Relaxed crystal structures

CsTaTe3 (P63/mmc), relaxed in optB86b-vdW:
{"group": "P6_3/mmc", "cell": {"a": 8.016, "c": 6.306}, "sites": [["Cs", "2d", "1/3", "2/3", 0.75], ["Ta", "2a", 0, 0, 0], ["Te", "6h", 0.1665, 0.333, 0.25]]}

TaWTe (P4/nmm), relaxed in optB86b-vdW:
{"group": "P4/nmm", "origin": 2, "cell": {"a": 3.355, "c": 10.985}, "sites": [["W", "2c", 0.25, 0.25, 0.0693], ["Ta", "2c", 0.25, 0.25, 0.7958], ["Te", "2c", 0.25, 0.25, 0.354]]}

TaTe3 (P21/m), relaxed in optB86b-vdW:
{"group": "P2_1/m", "cell": {"a": 6.145, "b": 3.657, "c": 9.882, "beta": 94.94}, "sites": [["Ta", "2e", 0.3279, 0.25, 0.6758], ["Te", "2e", 0.7451, 0.25, 0.5438], ["Te", "2e", 0.4141, 0.25, 0.1607], ["Te", "2e", 0.9067, 0.25, 0.1721]]}

KTa3Te6 (C2/m), relaxed in optB86b-vdW:
{"group": "C2/m", "cell": {"a": 19.073, "b": 3.659, "c": 14.507, "beta": 144.15}, "sites": [["K", "2c", 0, 0, 0.5], ["Ta", "2a", 0, 0, 0], ["Ta", "4i", 0.6327, 0, 0.9874], ["Te", "4i", 0.6933, 0, 0.2309], ["Te", "4i", 0.3278, 0, 0.168], ["Te", "4i", 0.0424, 0, 0.2435]]}

TaTe (P63/m), relaxed in optB86b-vdW:
{"group": "P6_3/m", "cell": {"a": 9.123, "c": 4.613}, "sites": [["Ta", "6h", 0.2081, 0.064, 0.75], ["Te", "6h", 0.4185, 0.1309, 0.25]]}

TaTe4 (P4/mcc), relaxed in optB86b-vdW:
{"group": "P4/mcc", "cell": {"a": 6.571, "c": 6.822}, "sites": [["Ta", "2a", 0, 0, 0.25], ["Te", "8m", 0.1447, 0.3243, 0]]}

KTa3Te6 (R-3), relaxed in optB86b-vdW:
{"group": "R-3", "cell": {"a": 6.362, "c": 27.441}, "sites": [["K", "3b", 0, 0, 0.5], ["Ta", "3a", 0, 0, 0], ["Ta", "6c", 0, 0, 0.3341], ["Te", "18f", 0.3344, 0.0049, 0.0667]]}

HfTaTe (P4/nmm), relaxed in optB86b-vdW:
{"group": "P4/nmm", "origin": 2, "cell": {"a": 3.592, "c": 10.577}, "sites": [["Ta", "2c", 0.25, 0.25, 0.0676], ["Hf", "2c", 0.25, 0.25, 0.7785], ["Te", "2c", 0.25, 0.25, 0.3569]]}

TaTe3 (P21/m), relaxed in r2SCAN+D4:
{"group": "P2_1/m", "cell": {"a": 6.275, "b": 3.667, "c": 9.997, "beta": 93.69}, "sites": [["Ta", "2e", 0.3441, 0.25, 0.679], ["Te", "2e", 0.7368, 0.25, 0.5349], ["Te", "2e", 0.4058, 0.25, 0.1655], ["Te", "2e", 0.897, 0.25, 0.178]]}
